Relaxed structures from a DFT study of interstitial B at the 90° Shockley partial in Si (Fd-3m)

They can include metastable forms and reference structures, such as a clean host or a free molecule. Learned potentials proposed many of the starting structures, and made any amorphous part.

The defect in the dipole's cell (BSi576, charge +1), relaxed in r2SCAN:
577
Lattice="18.8602 -18.9094 0.0129 21.0645 18.9094 -0.0214 0 0 15.3992" pbc="T T T"
Si 19.646 -16.152 0.017
Si 21.834 -15.356 0.017
Si 21.737 -13.001 0.011
Si 17.312 -12.189 0.011
Si 23.921 -12.179 0.008
Si 10.559 -9.845 0.008
Si 17.269 -9.825 0.008
Si 23.884 -9.842 0.003
Si 19.493 -9.049 0.007
Si 19.516 -6.689 0.008
Si 28.302 -6.018 0
Si 8.257 -5.885 0.006
Si 15.073 -5.887 0.003
Si 21.743 -5.908 0.004
Si 28.281 -3.699 0.001
Si 34.772 -3.586 -0.002
Si 15.166 -3.523 0.003
Si 21.84 -3.548 0.005
Si 30.474 -2.911 0.026
Si 3.676 -2.763 0.018
Si 17.441 -2.75 0.005
Si 30.472 -0.592 0.043
Si 17.746 -0.402 0.015
Si 24.555 -0.445 -0.006
Si 1.087 0.395 0.034
Si 19.991 0.398 0.005
Si 27.122 2.643 0.003
Si 20.272 2.748 0.007
Si 7.342 2.784 -0.001
Si 34.05 2.775 -0.009
Si 13.748 2.894 0.013
Si 29.428 3.416 0.028
Si 22.527 3.536 0.01
Si 15.956 3.611 0.005
Si 36.262 3.578 -0.01
Si 29.404 5.821 0.012
Si 16.016 5.946 0.002
Si 22.627 5.896 0.003
Si 18.226 6.716 -0.001
Si 24.875 6.664 0.008
Si 31.64 6.671 -0.007
Si 24.898 9.034 0
Si 18.244 9.063 -0.003
Si 13.846 9.815 -0.004
Si 27.133 9.819 0.009
Si 20.454 9.85 -0.006
Si 13.821 12.145 0.001
Si 20.416 12.206 -0.009
Si 27.103 12.196 -0.003
Si 15.999 12.974 -0.011
Si 22.627 12.991 -0.008
Si 22.531 15.35 -0.009
Si 18.083 16.15 -0.014
Si 3.351 -0.404 0.082
Si 7.628 0.422 0.07
Si 13.348 0.614 0.262
Si 11.135 0.614 1.254
Si 11.716 -3.423 1.804
Si 10.582 2.865 1.758
Si 16.333 -16.132 1.941
Si 18.535 -15.343 1.943
Si 18.427 -12.987 1.937
Si 25.026 -12.967 1.92
Si 13.962 -12.185 1.937
Si 20.633 -12.207 1.935
Si 20.587 -9.854 1.931
Si 13.924 -9.812 1.927
Si 27.183 -9.829 1.901
Si 22.792 -9.069 1.932
Si 29.402 -9.106 1.918
Si 9.435 -9.039 1.938
Si 16.157 -9.032 1.937
Si 29.387 -6.787 1.924
Si 16.176 -6.664 1.94
Si 22.801 -6.727 1.932
Si 9.434 -6.635 1.926
Si 25.011 -5.973 1.923
Si 31.581 -6.009 1.937
Si 18.421 -5.895 1.936
Si 11.686 -5.821 1.866
Si 25.049 -3.64 1.927
Si 4.83 -3.541 1.946
Si 18.519 -3.534 1.94
Si 20.771 -2.75 1.932
Si 33.68 -2.789 1.92
Si 14.053 -2.698 1.907
Si 21.069 -0.403 1.917
Si 33.437 -0.43 1.88
Si 23.357 0.377 1.877
Si 31.221 0.411 1.948
Si 37.709 0.416 1.921
Si 23.649 2.727 1.916
Si 4.079 2.756 1.933
Si 16.972 2.759 1.932
Si 19.199 3.549 1.93
Si 25.952 3.462 1.912
Si 6.231 3.601 1.903
Si 32.89 3.554 1.928
Si 12.716 3.729 1.917
Si 26.01 5.845 1.915
Si 19.3 5.904 1.923
Si 32.803 5.918 1.92
Si 12.737 6.036 1.924
Si 28.272 6.608 1.943
Si 14.948 6.748 1.926
Si 21.527 6.694 1.923
Si 8.344 6.758 1.858
Si 28.278 9.015 1.928
Si 14.947 9.078 1.928
Si 21.556 9.055 1.919
Si 23.783 9.838 1.92
Si 17.146 9.857 1.918
Si 17.105 12.203 1.915
Si 23.754 12.204 1.918
Si 19.3 12.996 1.914
Si 25.978 13.001 1.921
Si 19.198 15.348 1.908
Si 21.389 16.144 1.912
Si 21.079 18.503 1.925
Si 31.544 -3.681 1.954
Si 27.252 -2.945 1.952
Si 7.054 -2.71 1.954
Si 14.529 -0.372 2.007
Si 4.48 0.409 2.002
Si 16.747 0.405 1.958
Si 30.665 2.719 1.953
Si 27.705 -0.667 2.079
Si 6.792 -0.344 2.107
Si 29.756 -0.668 3.334
Si 11.234 -0.343 3.461
Si 9.473 3.679 3.693
Si 26.083 -9.09 3.837
Si 12.781 -9.023 3.845
Si 12.79 -6.625 3.823
Si 34.783 -3.576 3.846
Si 30.414 -2.899 3.833
Si 10.655 -2.649 3.752
Si 36.665 -0.398 3.849
Si 26.529 0.315 3.85
Si 34.416 0.412 3.83
Si 20.281 2.748 3.849
Si 13.69 2.782 3.822
Si 22.537 3.532 3.836
Si 15.995 5.91 3.847
Si 22.637 5.897 3.839
Si 9.454 6.003 3.76
Si 31.623 6.645 3.848
Si 18.21 6.693 3.845
Si 24.888 6.667 3.833
Si 11.646 6.769 3.845
Si 18.234 9.045 3.838
Si 24.916 9.046 3.836
Si 11.638 9.089 3.848
Si 20.444 9.838 3.842
Si 27.155 9.848 3.842
Si 20.407 12.195 3.837
Si 27.146 12.243 3.839
Si 16.002 12.985 3.837
Si 22.616 12.981 3.839
Si 22.513 15.338 3.836
Si 18.096 16.152 3.834
Si 19.652 -16.147 3.871
Si 21.839 -15.348 3.87
Si 15.093 -12.98 3.863
Si 21.736 -12.998 3.862
Si 17.312 -12.197 3.865
Si 23.928 -12.205 3.856
Si 10.55 -9.863 3.861
Si 23.884 -9.864 3.854
Si 17.271 -9.835 3.86
Si 19.493 -9.056 3.859
Si 26.074 -6.766 3.85
Si 19.516 -6.698 3.858
Si 28.291 -6.079 3.862
Si 15.053 -5.865 3.862
Si 21.738 -5.91 3.858
Si 8.32 -5.806 3.86
Si 28.286 -3.779 3.86
Si 21.832 -3.555 3.861
Si 15.123 -3.489 3.868
Si 8.306 -3.391 3.852
Si 3.65 -2.771 3.861
Si 24.056 -2.774 3.857
Si 17.416 -2.739 3.865
Si 3.333 -0.41 3.87
Si 17.722 -0.391 3.916
Si 24.298 -0.422 3.851
Si 1.1 0.403 3.851
Si 13.432 0.425 3.899
Si 19.995 0.397 3.866
Si 27.028 2.642 3.854
Si 34.047 2.764 3.853
Si 7.3 2.888 3.854
Si 29.398 3.316 3.901
Si 15.906 3.557 3.851
Si 36.261 3.569 3.851
Si 29.393 5.755 3.869
Si 13.844 9.847 3.852
Si 13.816 12.181 3.863
Si 7.704 0.598 4.123
Si 9.908 0.603 5.124
B 29.538 -0.277 5.244
Si 10.451 2.846 5.625
Si 11.706 -3.432 5.738
Si 27.627 -0.549 5.731
Si 33.344 -0.432 5.718
Si 12.665 3.58 5.75
Si 8.36 6.74 5.711
Si 16.329 -16.14 5.801
Si 18.532 -15.348 5.8
Si 18.428 -12.99 5.793
Si 25.026 -12.952 5.794
Si 13.942 -12.206 5.784
Si 20.635 -12.204 5.79
Si 13.913 -9.829 5.769
Si 20.592 -9.849 5.786
Si 27.194 -9.838 5.756
Si 22.799 -9.059 5.779
Si 29.402 -9.078 5.787
Si 9.429 -9.046 5.784
Si 16.149 -9.047 5.781
Si 29.392 -6.757 5.799
Si 16.173 -6.68 5.778
Si 22.815 -6.711 5.782
Si 9.431 -6.646 5.782
Si 18.416 -5.906 5.781
Si 25.027 -5.939 5.776
Si 31.567 -5.932 5.784
Si 11.678 -5.829 5.761
Si 4.813 -3.558 5.776
Si 25.095 -3.598 5.783
Si 31.527 -3.583 5.798
Si 18.517 -3.548 5.781
Si 27.314 -2.88 5.778
Si 20.762 -2.754 5.782
Si 33.687 -2.779 5.76
Si 7.022 -2.712 5.768
Si 14.014 -2.693 5.817
Si 21.04 -0.404 5.791
Si 4.316 0.402 5.825
Si 16.591 0.411 5.843
Si 23.269 0.399 5.776
Si 37.754 0.413 5.76
Si 23.61 2.743 5.771
Si 4.084 2.767 5.782
Si 16.96 2.753 5.778
Si 19.196 3.541 5.771
Si 25.897 3.5 5.757
Si 32.859 3.505 5.789
Si 6.242 3.623 5.799
Si 12.708 5.925 5.754
Si 19.299 5.901 5.769
Si 25.987 5.87 5.764
Si 32.781 5.881 5.774
Si 28.249 6.625 5.767
Si 14.916 6.705 5.768
Si 21.529 6.684 5.765
Si 14.931 9.048 5.77
Si 21.555 9.046 5.763
Si 28.268 9.023 5.763
Si 17.139 9.829 5.76
Si 23.783 9.824 5.762
Si 17.107 12.175 5.751
Si 23.748 12.191 5.761
Si 19.3 12.985 5.762
Si 25.969 12.986 5.761
Si 19.205 15.341 5.758
Si 21.398 16.141 5.765
Si 21.136 18.507 5.77
Si 6.525 -0.378 5.883
Si 14.269 -0.333 5.944
Si 30.629 2.643 5.873
Si 31.128 0.31 6.239
Si 9.814 -0.376 7.31
Si 10.403 -2.683 7.595
Si 26.599 0.35 7.64
Si 34.462 0.357 7.619
Si 9.47 3.668 7.584
Si 9.446 5.99 7.636
Si 19.657 -16.15 7.723
Si 21.842 -15.35 7.721
Si 15.074 -12.995 7.713
Si 21.746 -12.993 7.713
Si 17.296 -12.202 7.715
Si 23.929 -12.166 7.71
Si 10.547 -9.864 7.711
Si 17.26 -9.837 7.711
Si 23.899 -9.825 7.705
Si 12.782 -9.05 7.694
Si 19.485 -9.055 7.709
Si 26.106 -9.046 7.68
Si 12.81 -6.665 7.672
Si 19.509 -6.695 7.71
Si 26.122 -6.706 7.696
Si 8.255 -5.885 7.704
Si 15.064 -5.894 7.704
Si 21.734 -5.908 7.706
Si 28.333 -5.941 7.715
Si 21.831 -3.551 7.709
Si 28.384 -3.596 7.73
Si 34.792 -3.626 7.665
Si 8.179 -3.513 7.695
Si 15.161 -3.528 7.704
Si 3.674 -2.767 7.718
Si 17.432 -2.753 7.706
Si 24.059 -2.761 7.701
Si 17.734 -0.404 7.715
Si 24.339 -0.411 7.682
Si 36.691 -0.409 7.664
Si 19.97 0.401 7.703
Si 20.265 2.75 7.702
Si 26.993 2.692 7.682
Si 34.015 2.703 7.713
Si 7.345 2.784 7.699
Si 13.753 2.893 7.711
Si 29.313 3.424 7.714
Si 22.519 3.54 7.699
Si 15.962 3.61 7.701
Si 36.228 3.55 7.705
Si 29.358 5.821 7.701
Si 16.019 5.947 7.695
Si 22.624 5.898 7.697
Si 31.605 6.642 7.694
Si 11.651 6.73 7.675
Si 18.23 6.715 7.695
Si 24.872 6.663 7.694
Si 24.896 9.032 7.692
Si 11.645 9.051 7.678
Si 18.245 9.063 7.691
Si 13.841 9.843 7.687
Si 20.456 9.844 7.691
Si 27.132 9.813 7.692
Si 13.808 12.182 7.692
Si 20.416 12.2 7.689
Si 27.102 12.192 7.688
Si 16.009 12.949 7.67
Si 22.628 12.984 7.69
Si 22.528 15.343 7.691
Si 18.091 16.137 7.676
Si 30.587 -2.826 7.81
Si 3.359 -0.406 7.792
Si 1.101 0.397 7.751
Si 7.629 0.422 7.772
Si 13.357 0.612 7.962
Si 31.155 -0.606 8.412
Si 11.142 0.612 8.951
Si 33.334 -0.609 9.423
Si 11.716 -3.422 9.504
Si 10.586 2.863 9.456
Si 16.33 -16.146 9.638
Si 18.532 -15.347 9.642
Si 18.426 -12.99 9.635
Si 25.028 -12.968 9.619
Si 13.899 -12.252 9.633
Si 20.633 -12.202 9.634
Si 13.892 -9.859 9.625
Si 20.595 -9.846 9.629
Si 27.185 -9.832 9.598
Si 16.131 -9.061 9.636
Si 29.403 -9.112 9.612
Si 9.429 -9.036 9.634
Si 22.802 -9.05 9.63
Si 29.395 -6.795 9.615
Si 16.16 -6.685 9.639
Si 22.822 -6.7 9.628
Si 9.432 -6.633 9.624
Si 18.406 -5.907 9.636
Si 25.036 -5.921 9.617
Si 11.684 -5.82 9.565
Si 25.115 -3.57 9.622
Si 4.829 -3.547 9.645
Si 18.506 -3.543 9.641
Si 33.746 -2.902 9.62
Si 20.754 -2.753 9.632
Si 27.328 -2.799 9.643
Si 14.053 -2.697 9.608
Si 21.014 -0.399 9.637
Si 27.536 -0.439 9.599
Si 23.267 0.397 9.61
Si 37.685 0.399 9.617
Si 23.611 2.742 9.626
Si 4.084 2.754 9.634
Si 16.977 2.76 9.633
Si 32.731 3.385 9.621
Si 19.206 3.549 9.636
Si 25.901 3.499 9.627
Si 6.234 3.6 9.603
Si 12.72 3.725 9.616
Si 32.722 5.803 9.614
Si 19.303 5.906 9.626
Si 25.987 5.871 9.624
Si 12.741 6.031 9.621
Si 28.247 6.637 9.636
Si 14.951 6.748 9.617
Si 21.532 6.69 9.627
Si 8.346 6.757 9.556
Si 28.266 9.032 9.623
Si 14.948 9.079 9.614
Si 21.557 9.051 9.622
Si 23.786 9.83 9.622
Si 17.149 9.853 9.617
Si 17.106 12.196 9.613
Si 23.753 12.197 9.62
Si 19.3 12.989 9.613
Si 25.978 12.994 9.618
Si 19.193 15.339 9.607
Si 21.385 16.137 9.613
Si 21.065 18.496 9.629
Si 31.589 -6.034 9.672
Si 31.582 -3.719 9.704
Si 7.052 -2.712 9.654
Si 14.536 -0.371 9.712
Si 4.483 0.407 9.709
Si 16.756 0.406 9.668
Si 30.371 2.658 9.694
Si 6.794 -0.346 9.81
Si 29.72 0.368 9.913
Si 11.237 -0.343 11.161
Si 34.257 0.341 11.425
Si 9.475 3.673 11.39
Si 23.885 -9.863 11.549
Si 26.084 -9.086 11.529
Si 12.778 -9.023 11.541
Si 26.078 -6.761 11.537
Si 12.79 -6.625 11.52
Si 28.293 -6.067 11.531
Si 28.31 -3.762 11.532
Si 24.056 -2.764 11.542
Si 10.655 -2.648 11.451
Si 24.29 -0.41 11.546
Si 36.567 -0.417 11.511
Si 26.509 0.364 11.527
Si 33.998 2.713 11.518
Si 13.692 2.783 11.524
Si 36.222 3.538 11.528
Si 15.996 5.912 11.544
Si 9.454 5.997 11.457
Si 31.612 6.649 11.541
Si 18.211 6.696 11.548
Si 11.646 6.759 11.541
Si 18.233 9.049 11.544
Si 24.914 9.047 11.549
Si 11.639 9.076 11.541
Si 20.444 9.838 11.545
Si 27.153 9.851 11.549
Si 20.405 12.195 11.54
Si 27.145 12.244 11.542
Si 22.615 12.978 11.541
Si 22.509 15.335 11.538
Si 18.096 16.145 11.54
Si 19.653 -16.151 11.565
Si 21.839 -15.349 11.567
Si 15.071 -13.005 11.551
Si 21.737 -12.999 11.558
Si 17.295 -12.212 11.556
Si 23.928 -12.205 11.552
Si 10.549 -9.86 11.554
Si 17.263 -9.847 11.554
Si 19.487 -9.062 11.554
Si 19.513 -6.702 11.553
Si 15.052 -5.865 11.561
Si 21.736 -5.909 11.551
Si 8.319 -5.804 11.559
Si 21.832 -3.553 11.55
Si 34.801 -3.612 11.576
Si 15.123 -3.489 11.569
Si 8.306 -3.39 11.551
Si 30.449 -2.903 11.608
Si 3.648 -2.776 11.561
Si 17.415 -2.738 11.568
Si 3.324 -0.415 11.571
Si 17.727 -0.389 11.637
Si 1.086 0.397 11.552
Si 13.434 0.426 11.601
Si 20.001 0.398 11.605
Si 20.283 2.75 11.565
Si 26.988 2.695 11.577
Si 7.301 2.884 11.553
Si 22.539 3.534 11.566
Si 29.311 3.458 11.625
Si 15.908 3.559 11.55
Si 29.357 5.845 11.588
Si 22.637 5.898 11.555
Si 24.887 6.668 11.559
Si 13.854 9.809 11.554
Si 13.834 12.129 11.568
Si 16.01 12.956 11.553
Si 7.707 0.595 11.823
Si 29.86 -0.657 12.014
Si 9.91 0.603 12.824
Si 27.745 -0.65 13.23
Si 10.451 2.846 13.325
Si 27.187 -9.848 13.448
Si 11.707 -3.43 13.437
Si 27.277 -2.927 13.437
Si 37.682 0.401 13.433
Si 8.357 6.731 13.406
Si 16.316 -16.145 13.478
Si 18.523 -15.354 13.487
Si 18.421 -12.995 13.484
Si 25.022 -12.957 13.49
Si 13.955 -12.19 13.474
Si 20.629 -12.211 13.483
Si 20.585 -9.856 13.481
Si 13.921 -9.817 13.463
Si 22.792 -9.069 13.473
Si 29.395 -9.094 13.475
Si 9.433 -9.04 13.482
Si 16.156 -9.04 13.477
Si 29.38 -6.778 13.473
Si 16.179 -6.674 13.475
Si 22.804 -6.723 13.475
Si 9.433 -6.641 13.48
Si 25.014 -5.96 13.461
Si 31.579 -6.018 13.494
Si 18.423 -5.902 13.478
Si 11.68 -5.826 13.459
Si 31.534 -3.694 13.495
Si 4.813 -3.559 13.477
Si 25.066 -3.624 13.463
Si 18.525 -3.543 13.479
Si 20.774 -2.752 13.48
Si 33.667 -2.799 13.479
Si 7.022 -2.714 13.467
Si 14.015 -2.691 13.517
Si 21.099 -0.406 13.518
Si 33.392 -0.442 13.464
Si 4.315 0.399 13.519
Si 23.364 0.384 13.526
Si 31.179 0.423 13.53
Si 23.635 2.737 13.5
Si 30.645 2.738 13.496
Si 4.081 2.764 13.479
Si 16.958 2.757 13.482
Si 19.194 3.543 13.48
Si 25.923 3.488 13.517
Si 32.879 3.543 13.46
Si 6.239 3.619 13.496
Si 12.663 3.581 13.45
Si 12.707 5.925 13.455
Si 19.297 5.903 13.474
Si 25.997 5.865 13.494
Si 32.797 5.911 13.461
Si 14.919 6.692 13.471
Si 21.527 6.687 13.475
Si 28.248 6.656 13.505
Si 14.938 9.029 13.475
Si 21.554 9.048 13.469
Si 28.266 9.044 13.482
Si 17.138 9.83 13.472
Si 23.782 9.827 13.471
Si 17.108 12.177 13.473
Si 23.747 12.193 13.465
Si 19.298 12.99 13.466
Si 25.969 12.986 13.465
Si 19.202 15.348 13.467
Si 21.395 16.143 13.467
Si 21.091 18.506 13.458
Si 6.525 -0.38 13.581
Si 14.266 -0.331 13.648
Si 16.588 0.414 13.551
Si 9.813 -0.376 15.009
Si 10.404 -2.683 15.295
Si 9.467 3.669 15.284
Si 9.443 5.991 15.335
Si 15.093 -12.969 15.405
Si 26.091 -9.075 15.375
Si 12.796 -9.036 15.392
Si 12.816 -6.654 15.37
Si 26.086 -6.744 15.388
Si 8.181 -3.513 15.395
Si 24.077 -2.772 15.395
Si 36.676 -0.395 15.386
Si 26.984 0.256 15.361
Si 34.45 0.424 15.358
Si 11.647 6.733 15.375
Si 11.64 9.055 15.378
